Relaxed point defects in Ba4O3 (R-3m)

Each is one defect in a periodic cell, named by the atoms that it adds and removes. Nearby atoms may have rearranged, and its site needn't be the most stable one. Unless it was free, the lattice is the bulk crystal's, which may come from another functional.

One O vacancy (Ba28O20), relaxed in r2SCAN+rVV10:
48
Lattice="9.8066 -3.3971 0 -7.8452 -6.7942 0 -1.9613 -1.1324 -13.5357" pbc="T T T"
O -5.884 -7.926 -13.517
O -1.964 -7.93 -13.532
O 1.966 -7.927 -13.532
O -0.001 -4.527 -13.531
Ba -3.93 -9.058 -11.984
Ba 0.009 -9.06 -11.984
Ba -5.881 -5.667 -11.984
Ba -1.965 -5.671 -11.987
Ba 1.956 -5.655 -11.987
Ba 5.885 -5.66 -11.99
Ba 0.001 -2.259 -11.981
O -1.961 -10.194 -10.231
O -7.846 -6.792 -10.233
O -3.923 -6.797 -10.232
O -0.001 -6.803 -10.243
O 3.928 -6.789 -10.234
O -1.962 -3.398 -10.231
O 1.951 -3.394 -10.235
Ba -5.889 -7.93 -8.904
Ba -1.959 -7.931 -8.909
Ba 1.964 -7.923 -8.908
Ba -3.925 -4.527 -8.909
Ba -0.005 -4.535 -8.908
Ba 3.917 -4.529 -8.907
Ba 7.843 -4.53 -8.888
Ba -7.697 -6.706 -4.698
Ba -1.956 -3.565 -4.698
Ba 5.739 -3.314 -4.697
Ba -3.92 -6.794 -4.646
Ba 0.013 -6.837 -4.62
Ba 3.957 -6.762 -4.619
Ba 1.921 -3.385 -4.62
O -1.968 -7.917 -3.271
O 1.996 -7.905 -3.273
O 0.002 -4.569 -3.273
O -3.926 -4.541 -3.272
O 3.89 -4.51 -3.273
O 1.975 -1.13 -3.272
Ba 0.002 -9.002 -1.495
Ba -5.881 -5.673 -1.539
Ba -1.971 -5.657 -1.54
Ba 1.962 -5.662 -1.541
Ba 5.835 -5.688 -1.495
Ba 0.049 -2.295 -1.495
Ba 3.931 -2.257 -1.538
O -1.964 -3.388 -0.001
O 5.893 -3.399 -0.001
O -0.006 -0.007 -0.002
